Relaxed crystal structures

K3ScAs2 (Ibam), relaxed in r2SCAN+rVV10:
{"group": "Ibam", "cell": {"a": 14.832, "b": 7.843, "c": 6.862}, "sites": [["Sc", "4a", 0, 0, 0.25], ["K", "4b", 0.5, 0, 0.25], ["K", "8j", 0.3121, 0.292, 0], ["As", "8j", 0.096, 0.1878, 0]]}

Rb3ScAs2 (Ibam), relaxed in r2SCAN+rVV10:
{"group": "Ibam", "cell": {"a": 15.24, "b": 8.175, "c": 6.984}, "sites": [["Sc", "4a", 0, 0, 0.25], ["Rb", "4b", 0.5, 0, 0.25], ["Rb", "8j", 0.3145, 0.2839, 0], ["As", "8j", 0.0924, 0.1801, 0]]}

Rb3YAs2 (Ibam), relaxed in r2SCAN+rVV10:
{"group": "Ibam", "cell": {"a": 15.611, "b": 8.207, "c": 7.311}, "sites": [["Y", "4a", 0, 0, 0.25], ["Rb", "4b", 0.5, 0, 0.25], ["Rb", "8j", 0.3114, 0.2808, 0], ["As", "8j", 0.0966, 0.1887, 0]]}

Rb3TlAs2 (Ibam), relaxed in r2SCAN+rVV10:
{"group": "Ibam", "cell": {"a": 15.186, "b": 8.061, "c": 7.226}, "sites": [["Tl", "4a", 0, 0, 0.25], ["Rb", "4b", 0.5, 0, 0.25], ["Rb", "8j", 0.3237, 0.2889, 0], ["As", "8j", 0.0991, 0.1899, 0]]}

Cs3YAs2 (Ibam), relaxed in r2SCAN+rVV10:
{"group": "Ibam", "cell": {"a": 16.012, "b": 8.524, "c": 7.417}, "sites": [["Y", "4a", 0, 0, 0.25], ["Cs", "4b", 0.5, 0, 0.25], ["Cs", "8j", 0.3148, 0.2663, 0], ["As", "8j", 0.0937, 0.1805, 0]]}

Cs3ScAs2 (Ibam), relaxed in r2SCAN+rVV10:
{"group": "Ibam", "cell": {"a": 15.718, "b": 8.49, "c": 7.117}, "sites": [["Sc", "4a", 0, 0, 0.25], ["Cs", "4b", 0.5, 0, 0.25], ["Cs", "8j", 0.3173, 0.2721, 0], ["As", "8j", 0.0887, 0.172, 0]]}

Cs3LuAs2 (Ibam), relaxed in r2SCAN+rVV10:
{"group": "Ibam", "cell": {"a": 15.936, "b": 8.509, "c": 7.251}, "sites": [["Lu", "4a", 0, 0, 0.25], ["Cs", "4b", 0.5, 0, 0.25], ["Cs", "8j", 0.3158, 0.2684, 0], ["As", "8j", 0.0923, 0.1774, 0]]}

Cs3LuAs2 (Pccm), relaxed in r2SCAN+rVV10:
{"group": "Pccm", "cell": {"a": 8.042, "b": 8.515, "c": 7.245}, "sites": [["Cs", "2e", 0, 0, 0.25], ["Cs", "4q", 0.369, 0.2734, 0], ["Lu", "2g", 0, 0.5, 0.25], ["As", "4q", 0.1828, 0.6772, 0]]}

Cs3LuAs2 (Immm), relaxed in r2SCAN+rVV10:
{"group": "Immm", "cell": {"a": 16.148, "b": 11.188, "c": 6.609}, "sites": [["Lu", "4e", 0.106, 0, 0], ["As", "4e", 0.2688, 0, 0], ["As", "4g", 0, 0.1892, 0], ["Cs", "8n", 0.2036, 0.3297, 0], ["Cs", "2c", 0.5, 0.5, 0], ["Cs", "2b", 0, 0.5, 0.5]]}
